Relaxed structures from a DFT study of these cases:
- the reaction Sc* + F* + HCl(g) → ScCl* + HF(g) at a top Sc atom (originally bonded to 6 F) on ScF3(100) at its sixfold site
- the reaction ScCl* + 2 F* → Sc vacancy + ScF2Cl(g) at a top Sc atom (originally bonded to 6 F) on ScF3(100) at its sixfold site
- the reaction Sc* + 3 F* → Sc vacancy + ScF3(g) at a top Sc atom (originally bonded to 6 F) on ScF3(100) at its sixfold site
- the reaction Sc* + 3 F* + HCl(g) → Sc vacancy + ScF2Cl(g) + HF(g) at a top Sc atom (originally bonded to 6 F) on ScF3(100) at its sixfold site
- the etch reaction ScF3(s) + HCl(g) → ScF2Cl(g) + HF(g) of bulk ScF3 (Pm-3m)
- the reaction Sc* + F* + SiCl4(g) → ScCl* + SiFCl3(g) at a top Sc atom (originally bonded to 6 F) on ScF3(100) at its sixfold site
- the reaction Sc* + 3 F* + SiCl4(g) → Sc vacancy + ScF2Cl(g) + SiFCl3(g) at a top Sc atom (originally bonded to 6 F) on ScF3(100) at its sixfold site
- a top Sc atom (originally bonded to 6 F) carrying 1 Cl (the surface has 1 F fewer) on ScF3(100) at its sixfold site

They can include metastable forms and reference structures, such as a clean host or a free molecule. Learned potentials proposed many of the starting structures, and made any amorphous part.

A slab (1 Cl, 89 F and 30 Sc atoms), relaxed in r2SCAN+rVV10 with the first 35 atoms held:
120
Lattice="12.7155 0 0 0 12.7155 0 0 0 32.5" pbc="T T F"
F 8.837 1.39 6.002
F 1.21 3.934 6.002
F 6.298 6.477 6
F 11.379 9.02 6.001
F 3.749 11.561 6.002
Sc 8.912 1.263 7.825
Sc 1.282 3.806 7.824
Sc 6.368 6.349 7.822
Sc 11.455 8.892 7.823
Sc 3.825 11.435 7.824
F 10.866 0.598 7.906
F 0.639 1.844 7.917
F 3.237 3.141 7.907
F 5.725 4.387 7.915
F 8.323 5.684 7.906
F 10.812 6.931 7.918
F 0.694 8.227 7.903
F 3.183 9.474 7.919
F 5.78 10.771 7.904
F 8.268 12.017 7.918
F 4.487 0.663 8.087
F 6.963 1.904 8.101
F 9.573 3.205 8.089
F 12.049 4.447 8.099
F 1.943 5.748 8.091
F 4.419 6.989 8.096
F 7.029 8.292 8.088
F 9.506 9.533 8.1
F 12.117 10.835 8.087
F 1.877 12.076 8.102
Sc 0.005 0.001 8.293
Sc 5.091 2.544 8.293
Sc 10.177 5.087 8.293
Sc 2.548 7.63 8.292
Sc 7.634 10.173 8.293
F 8.985 1.146 9.975
F 1.343 3.689 9.974
F 6.431 6.237 9.973
F 11.519 8.777 9.973
F 3.899 11.32 9.973
F 12.631 0.149 10.207
F 5.009 2.681 10.207
F 10.103 5.226 10.208
F 2.472 7.77 10.207
F 7.552 10.309 10.208
Sc 8.911 1.264 11.93
Sc 1.282 3.808 11.928
Sc 6.367 6.349 11.927
Sc 11.453 8.892 11.927
Sc 3.825 11.435 11.927
F 4.456 0.636 12
F 6.992 1.898 11.976
F 9.546 3.179 11.991
F 12.081 4.443 11.991
F 1.915 5.725 11.986
F 4.451 6.985 11.99
F 6.999 8.267 12.003
F 9.535 9.525 11.983
F 12.083 10.812 11.986
F 1.908 12.073 11.963
F 10.811 0.633 12.233
F 0.652 1.906 12.211
F 3.181 3.175 12.208
F 5.74 4.447 12.197
F 8.268 5.72 12.207
F 10.826 6.99 12.208
F 0.638 8.265 12.209
F 3.198 9.534 12.198
F 5.724 10.807 12.219
F 8.284 12.077 12.197
Sc 5.096 2.534 12.27
Sc 10.182 5.077 12.272
Sc 2.552 7.621 12.271
Sc 7.639 10.164 12.273
Sc 0.012 12.707 12.263
F 8.8 1.423 13.99
F 1.214 3.979 13.99
F 6.286 6.491 13.991
F 11.373 9.049 13.99
F 3.726 11.582 13.991
F 5.151 2.42 14.224
F 10.243 4.943 14.225
F 2.609 7.509 14.225
F 7.715 10.057 14.227
F 0.107 12.556 14.217
Sc 8.911 1.271 15.903
Sc 1.276 3.811 15.903
Sc 6.362 6.354 15.906
Sc 11.447 8.902 15.905
Sc 3.815 11.443 15.906
F 10.793 0.615 15.974
F 0.668 1.915 15.993
F 3.138 3.159 16.125
F 5.746 4.476 16.104
F 8.23 5.699 16.092
F 10.845 7.016 16.075
F 0.6 8.263 16.114
F 3.206 9.565 16.112
F 5.688 10.801 16.08
F 8.311 12.107 16.137
F 4.45 0.568 16.283
F 7.053 1.869 16.27
F 9.555 3.101 16.315
F 12.139 4.399 16.3
F 1.91 5.655 16.278
F 4.509 6.96 16.284
F 7.004 8.197 16.272
F 9.596 9.497 16.301
F 12.084 10.757 16.258
F 1.953 12.043 16.284
Sc 0.008 12.711 16.33
Sc 5.097 2.53 16.376
Sc 10.184 5.073 16.375
Sc 2.551 7.617 16.376
Sc 7.637 10.162 16.377
F 5.051 2.657 18.197
F 10.113 5.254 18.19
F 2.487 7.74 18.197
F 7.534 10.273 18.196
Cl 12.58 0.276 18.619

A slab (1 Cl, 89 F and 30 Sc atoms), relaxed in r2SCAN+rVV10 with the first 35 atoms held:
120
Lattice="12.7155 0 0 0 12.7155 0 0 0 32.5" pbc="T T F"
F 8.837 1.39 6.002
F 1.21 3.934 6.002
F 6.298 6.477 6
F 11.379 9.02 6.001
F 3.749 11.561 6.002
Sc 8.912 1.263 7.825
Sc 1.282 3.806 7.824
Sc 6.368 6.349 7.822
Sc 11.455 8.892 7.823
Sc 3.825 11.435 7.824
F 10.866 0.598 7.906
F 0.639 1.844 7.917
F 3.237 3.141 7.907
F 5.725 4.387 7.915
F 8.323 5.684 7.906
F 10.812 6.931 7.918
F 0.694 8.227 7.903
F 3.183 9.474 7.919
F 5.78 10.771 7.904
F 8.268 12.017 7.918
F 4.487 0.663 8.087
F 6.963 1.904 8.101
F 9.573 3.205 8.089
F 12.049 4.447 8.099
F 1.943 5.748 8.091
F 4.419 6.989 8.096
F 7.029 8.292 8.088
F 9.506 9.533 8.1
F 12.117 10.835 8.087
F 1.877 12.076 8.102
Sc 0.005 0.001 8.293
Sc 5.091 2.544 8.293
Sc 10.177 5.087 8.293
Sc 2.548 7.63 8.292
Sc 7.634 10.173 8.293
F 8.99 1.155 9.993
F 1.353 3.697 9.981
F 6.421 6.232 9.974
F 11.521 8.799 9.974
F 3.927 11.317 9.976
F 12.598 0.156 10.198
F 4.982 2.684 10.205
F 10.11 5.214 10.206
F 2.471 7.752 10.211
F 7.53 10.317 10.206
F 1.883 12.036 11.828
F 6.971 1.864 11.907
Sc 1.291 3.804 11.936
Sc 6.367 6.348 11.929
Sc 11.44 8.891 11.928
Sc 3.808 11.441 11.928
F 4.413 0.646 12.029
Sc 8.905 1.26 11.969
F 9.528 3.187 12.026
F 12.083 4.411 12.003
F 1.881 5.732 12.039
F 4.434 6.95 12.015
F 6.953 8.277 11.97
F 9.513 9.49 11.988
F 12.043 10.822 12.028
F 10.833 0.657 12.218
F 0.682 1.89 12.197
F 3.2 3.207 12.223
F 5.768 4.438 12.206
F 8.281 5.752 12.2
F 10.856 6.982 12.17
F 0.641 8.302 12.206
F 3.218 9.527 12.197
F 8.313 12.052 12.203
Sc 0.013 12.706 12.221
Sc 5.109 2.53 12.267
Sc 10.186 5.074 12.267
Sc 2.546 7.627 12.275
Sc 7.62 10.164 12.265
F 5.713 10.848 12.259
F 8.675 1.429 13.99
F 1.225 3.881 14.011
F 6.312 6.499 13.994
F 11.35 9.015 14.002
F 3.565 11.604 14.001
F 5.215 2.404 14.222
F 10.289 5.033 14.216
F 2.587 7.553 14.235
F 7.663 9.985 14.212
F 0.434 12.49 14.157
F 10.912 0.608 15.04
Sc 9.11 1.189 15.908
Sc 1.346 3.794 15.924
Sc 6.381 6.358 15.91
Sc 11.406 8.897 15.917
Sc 3.697 11.492 15.917
F 5.59 10.833 16.035
F 8.383 12.045 15.986
Sc 12.553 0.041 16.074
F 3.208 3.139 16.119
F 9.659 3.094 16.134
F 5.795 4.467 16.111
F 8.259 5.718 16.104
F 10.854 7.018 16.143
F 0.652 1.9 16.174
F 0.576 8.291 16.15
F 3.125 9.609 16.164
F 12.051 10.796 16.223
F 4.416 0.583 16.277
F 7.194 1.806 16.308
F 12.205 4.414 16.291
F 1.947 5.651 16.251
F 4.509 6.971 16.262
F 6.984 8.207 16.304
F 9.558 9.492 16.314
Sc 7.574 10.192 16.337
Sc 5.236 2.49 16.361
Sc 10.219 5.046 16.356
Sc 2.544 7.63 16.375
F 1.815 12.108 16.441
Cl 10.844 0.592 17.833
F 5.107 2.624 18.179
F 10.132 5.125 18.181
F 2.483 7.703 18.201
F 7.455 10.375 18.151

A slab (1 Cl, 89 F and 30 Sc atoms), relaxed in r2SCAN+rVV10 with the first 35 atoms held:
120
Lattice="12.7155 0 0 0 12.7155 0 0 0 32.5" pbc="T T F"
F 8.837 1.39 6.002
F 1.21 3.934 6.002
F 6.298 6.477 6
F 11.379 9.02 6.001
F 3.749 11.561 6.002
Sc 8.912 1.263 7.825
Sc 1.282 3.806 7.824
Sc 6.368 6.349 7.822
Sc 11.455 8.892 7.823
Sc 3.825 11.435 7.824
F 10.866 0.598 7.906
F 0.639 1.844 7.917
F 3.237 3.141 7.907
F 5.725 4.387 7.915
F 8.323 5.684 7.906
F 10.812 6.931 7.918
F 0.694 8.227 7.903
F 3.183 9.474 7.919
F 5.78 10.771 7.904
F 8.268 12.017 7.918
F 4.487 0.663 8.087
F 6.963 1.904 8.101
F 9.573 3.205 8.089
F 12.049 4.447 8.099
F 1.943 5.748 8.091
F 4.419 6.989 8.096
F 7.029 8.292 8.088
F 9.506 9.533 8.1
F 12.117 10.835 8.087
F 1.877 12.076 8.102
Sc 0.005 0.001 8.293
Sc 5.091 2.544 8.293
Sc 10.177 5.087 8.293
Sc 2.548 7.63 8.292
Sc 7.634 10.173 8.293
F 8.986 1.183 9.985
F 1.372 3.784 9.977
F 6.443 6.244 9.975
F 11.539 8.857 9.993
F 3.883 11.349 9.977
F 12.591 0.028 10.204
F 5.014 2.659 10.212
F 10.07 5.136 10.206
F 2.452 7.711 10.21
F 7.55 10.307 10.205
Sc 8.912 1.276 11.94
F 0.703 1.878 11.927
Sc 1.277 3.801 11.934
Sc 6.369 6.356 11.93
Sc 3.827 11.434 11.932
F 4.406 0.653 12.043
F 6.982 1.866 12.017
F 12.067 4.394 12.025
F 4.435 6.934 11.961
F 10.873 6.96 12.006
F 6.96 8.287 12.019
Sc 11.457 8.892 11.971
F 9.528 9.516 11.998
F 1.888 12.016 12.017
F 9.506 3.2 12.082
F 1.858 5.725 12.142
Sc 0.013 0.009 12.234
F 10.829 0.677 12.223
F 3.197 3.231 12.222
F 5.781 4.436 12.19
F 8.279 5.769 12.224
F 0.671 8.323 12.223
F 3.251 9.515 12.152
F 12.054 10.831 12.152
F 5.739 10.863 12.197
F 8.318 12.08 12.174
Sc 5.093 2.541 12.278
Sc 10.186 5.098 12.273
Sc 2.557 7.621 12.274
Sc 7.644 10.176 12.266
F 8.858 1.374 14.015
F 1.122 3.645 14.015
F 6.257 6.485 13.997
F 11.275 8.714 13.994
F 3.724 11.51 14.008
F 0.238 0.414 14.174
F 5.15 2.437 14.236
F 10.289 5.135 14.232
F 2.711 7.553 14.223
F 7.667 10.127 14.217
F 12.106 10.914 15.048
Sc 8.925 1.355 15.93
Sc 1.224 3.697 15.937
Sc 6.36 6.39 15.914
Sc 11.527 9.11 15.915
Sc 3.823 11.418 15.923
F 0.672 8.379 15.979
F 3.109 3.103 16.131
F 5.747 4.496 16.13
F 1.884 5.579 16.131
F 8.244 5.785 16.119
F 5.7 10.841 16.103
Sc 12.676 12.548 16.09
F 10.814 0.65 16.186
F 9.573 3.206 16.203
F 6.998 8.247 16.236
F 3.232 9.552 16.238
F 9.623 9.648 16.167
F 1.919 12.041 16.243
F 8.306 12.191 16.164
F 4.431 0.564 16.285
F 7.065 1.928 16.293
F 12.128 4.407 16.288
F 4.505 6.963 16.334
F 10.91 7.187 16.279
F 0.608 1.813 16.45
Sc 5.089 2.542 16.375
Sc 10.224 5.234 16.376
Sc 2.524 7.572 16.351
Sc 7.67 10.215 16.356
Cl 12.127 10.835 17.843
F 5.018 2.638 18.2
F 10.114 5.167 18.199
F 2.345 7.549 18.169
F 7.594 10.274 18.182

A slab (1 Cl, 89 F and 30 Sc atoms), relaxed in r2SCAN+rVV10 with the first 35 atoms held:
120
Lattice="12.7155 0 0 0 12.7155 0 0 0 32.5" pbc="T T F"
F 8.837 1.39 6.002
F 1.21 3.934 6.002
F 6.298 6.477 6
F 11.379 9.02 6.001
F 3.749 11.561 6.002
Sc 8.912 1.263 7.825
Sc 1.282 3.806 7.824
Sc 6.368 6.349 7.822
Sc 11.455 8.892 7.823
Sc 3.825 11.435 7.824
F 10.866 0.598 7.906
F 0.639 1.844 7.917
F 3.237 3.141 7.907
F 5.725 4.387 7.915
F 8.323 5.684 7.906
F 10.812 6.931 7.918
F 0.694 8.227 7.903
F 3.183 9.474 7.919
F 5.78 10.771 7.904
F 8.268 12.017 7.918
F 4.487 0.663 8.087
F 6.963 1.904 8.101
F 9.573 3.205 8.089
F 12.049 4.447 8.099
F 1.943 5.748 8.091
F 4.419 6.989 8.096
F 7.029 8.292 8.088
F 9.506 9.533 8.1
F 12.117 10.835 8.087
F 1.877 12.076 8.102
Sc 0.005 0.001 8.293
Sc 5.091 2.544 8.293
Sc 10.177 5.087 8.293
Sc 2.548 7.63 8.292
Sc 7.634 10.173 8.293
F 8.971 1.16 9.982
F 1.352 3.679 9.98
F 6.427 6.241 9.972
F 11.531 8.802 9.971
F 3.919 11.32 9.989
F 12.656 0.134 10.206
F 4.945 2.687 10.2
F 10.106 5.21 10.206
F 2.478 7.763 10.208
F 7.528 10.314 10.209
F 6.966 1.891 11.837
Sc 1.292 3.801 11.932
Sc 6.374 6.349 11.926
Sc 11.447 8.891 11.922
Sc 3.811 11.438 11.942
F 1.893 12.06 11.89
F 4.442 0.635 12.048
Sc 8.892 1.266 11.956
F 9.555 3.179 12.035
F 12.093 4.435 11.992
F 1.91 5.72 11.997
F 4.45 6.976 12.015
F 6.982 8.272 11.98
F 9.529 9.517 11.974
F 10.818 0.63 12.117
F 12.068 10.815 12.052
F 0.649 1.901 12.228
F 3.189 3.178 12.232
F 5.745 4.45 12.18
F 8.279 5.73 12.2
F 10.837 6.99 12.16
F 0.64 8.278 12.199
F 3.202 9.529 12.211
F 8.292 12.062 12.209
Sc 0.008 12.71 12.245
Sc 5.11 2.534 12.255
Sc 10.192 5.074 12.264
Sc 2.551 7.619 12.267
Sc 7.631 10.164 12.271
F 5.712 10.821 12.284
F 8.547 1.468 13.963
F 1.231 3.924 14.008
F 6.325 6.486 13.995
F 11.363 8.998 13.996
F 3.592 11.588 14.021
F 5.252 2.458 14.208
F 10.311 5.035 14.213
F 2.569 7.485 14.222
F 7.733 9.97 14.218
F 0.396 12.506 14.207
F 10.815 0.693 14.774
Sc 9.097 1.209 15.853
Sc 1.345 3.79 15.916
Sc 6.41 6.348 15.909
Sc 11.46 8.902 15.907
Sc 3.873 11.423 15.917
Sc 12.268 0.148 16.024
F 3.293 9.527 16.03
F 5.727 10.792 16.047
F 8.464 12.027 15.978
F 0.469 1.961 16.12
F 3.185 3.075 16.099
F 9.701 3.095 16.132
F 5.822 4.461 16.142
F 8.292 5.722 16.084
F 10.936 7.013 16.132
F 0.643 8.384 16.148
F 4.57 0.545 16.155
F 11.841 10.883 16.165
F 7.212 1.82 16.331
Sc 5.245 2.484 16.345
F 12.229 4.465 16.308
F 1.971 5.636 16.277
F 4.534 6.93 16.255
F 7.007 8.194 16.326
Sc 10.247 5.059 16.35
Sc 2.587 7.616 16.356
F 9.596 9.39 16.355
Sc 7.684 10.157 16.354
Cl 1.794 12.085 17.127
F 10.689 0.652 17.163
F 5.065 2.575 18.161
F 10.136 5.137 18.175
F 2.533 7.752 18.178
F 7.566 10.389 18.164

A slab (87 F and 29 Sc atoms), relaxed in r2SCAN+rVV10 with the first 35 atoms held:
116
Lattice="12.7155 0 0 0 12.7155 0 0 0 32.5" pbc="T T F"
F 8.837 1.39 6.002
F 1.21 3.934 6.002
F 6.298 6.477 6
F 11.379 9.02 6.001
F 3.749 11.561 6.002
Sc 8.912 1.263 7.825
Sc 1.282 3.806 7.824
Sc 6.368 6.349 7.822
Sc 11.455 8.892 7.823
Sc 3.825 11.435 7.824
F 10.866 0.598 7.906
F 0.639 1.844 7.917
F 3.237 3.141 7.907
F 5.725 4.387 7.915
F 8.323 5.684 7.906
F 10.812 6.931 7.918
F 0.694 8.227 7.903
F 3.183 9.474 7.919
F 5.78 10.771 7.904
F 8.268 12.017 7.918
F 4.487 0.663 8.087
F 6.963 1.904 8.101
F 9.573 3.205 8.089
F 12.049 4.447 8.099
F 1.943 5.748 8.091
F 4.419 6.989 8.096
F 7.029 8.292 8.088
F 9.506 9.533 8.1
F 12.117 10.835 8.087
F 1.877 12.076 8.102
Sc 0.005 0.001 8.293
Sc 5.091 2.544 8.293
Sc 10.177 5.087 8.293
Sc 2.548 7.63 8.292
Sc 7.634 10.173 8.293
F 9.078 1.159 9.947
F 1.385 3.716 10.032
F 6.434 6.232 10.026
F 11.539 8.726 9.977
F 3.852 11.335 10.041
F 12.652 0.153 10.198
F 4.941 2.836 10.194
F 10.016 5.225 10.205
F 2.416 7.798 10.191
F 7.482 10.267 10.187
F 4.557 0.668 11.734
F 7.035 2.003 11.669
F 12.14 10.8 11.812
Sc 8.906 1.272 11.896
F 12.082 4.528 11.883
F 4.446 7.04 11.88
Sc 11.466 8.91 11.937
F 9.568 9.583 11.858
Sc 1.281 3.802 12.015
Sc 6.345 6.348 12.005
F 7.055 8.246 12.042
Sc 3.856 11.497 12.031
F 8.242 12.073 12.047
F 0.537 1.912 12.132
F 9.593 3.171 12.125
F 1.978 5.708 12.112
F 1.926 12.146 12.137
F 10.787 0.605 12.244
Sc 5.139 2.515 12.209
Sc 10.187 5.11 12.235
F 10.766 7.034 12.225
Sc 2.561 7.649 12.201
F 0.632 8.218 12.198
F 3.149 9.597 12.227
Sc 7.65 10.161 12.187
F 5.732 10.751 12.23
Sc 12.706 12.693 12.218
F 5.697 4.448 12.308
F 8.238 5.676 12.275
F 3.19 3.103 12.377
F 8.513 1.228 13.896
F 0.812 3.842 14.009
F 6.052 6.601 14.044
F 11.513 9.153 14.02
F 4.024 12.193 13.989
F 5.841 2.036 14.051
F 8.132 9.916 14.108
F 12.538 12.165 14.14
F 10.212 5.036 14.214
F 2.678 7.678 14.168
F 1.475 1.333 14.683
F 6.611 11.878 14.716
F 4.563 9.845 14.822
F 2.023 10.619 14.943
Sc 7.154 1.127 15.344
F 8.063 5.766 15.647
Sc 0.37 2.77 15.661
F 11.101 3.106 15.688
Sc 2.965 8.915 15.728
Sc 1.115 12.308 15.701
Sc 4.612 11.628 15.851
F 8.061 2.814 16.008
Sc 9.434 4.325 15.969
Sc 6.358 6.873 16.007
Sc 11.737 9.24 15.977
Sc 7.895 10.566 15.957
F 4.451 7.649 16.242
F 0.999 8.581 16.175
F 9.852 10.156 16.241
F 7.362 8.602 16.309
F 5.523 0.689 16.397
F 8.335 12.522 16.362
F 2.93 12.625 16.455
F 12.598 10.975 16.614
F 0.096 1.014 16.69
F 11.08 7.699 16.706
F 1.269 3.757 16.889
F 6.192 10.848 16.951
F 3.567 10.259 17.063
F 6.001 5.679 17.341
F 9.938 4.789 17.642
